Relaxed crystal structures

Y4As2O (I4/mmm), relaxed in r2SCAN:
{"group": "I4/mmm", "cell": {"a": 4.384, "c": 15.942}, "sites": [["Y", "4c", 0, 0.5, 0], ["Y", "4e", 0, 0, 0.1797], ["As", "4e", 0, 0, 0.3651], ["O", "2a", 0, 0, 0]]}

Y4Bi2O (I4/mmm), relaxed in r2SCAN:
{"group": "I4/mmm", "cell": {"a": 4.5, "c": 17.616}, "sites": [["Y", "4c", 0, 0.5, 0], ["Y", "4e", 0, 0, 0.1827], ["Bi", "4e", 0, 0, 0.3637], ["O", "2a", 0, 0, 0]]}

Y4Sb2O (I4/mmm), relaxed in r2SCAN:
{"group": "I4/mmm", "cell": {"a": 4.477, "c": 17.06}, "sites": [["Y", "4c", 0, 0.5, 0], ["Y", "4e", 0, 0, 0.1804], ["Sb", "4e", 0, 0, 0.3635], ["O", "2a", 0, 0, 0]]}

Sc4As2O (I4/mmm), relaxed in r2SCAN:
{"group": "I4/mmm", "cell": {"a": 4.084, "c": 14.842}, "sites": [["Sc", "4c", 0, 0.5, 0], ["Sc", "4e", 0, 0, 0.1774], ["As", "4e", 0, 0, 0.3626], ["O", "2a", 0, 0, 0]]}
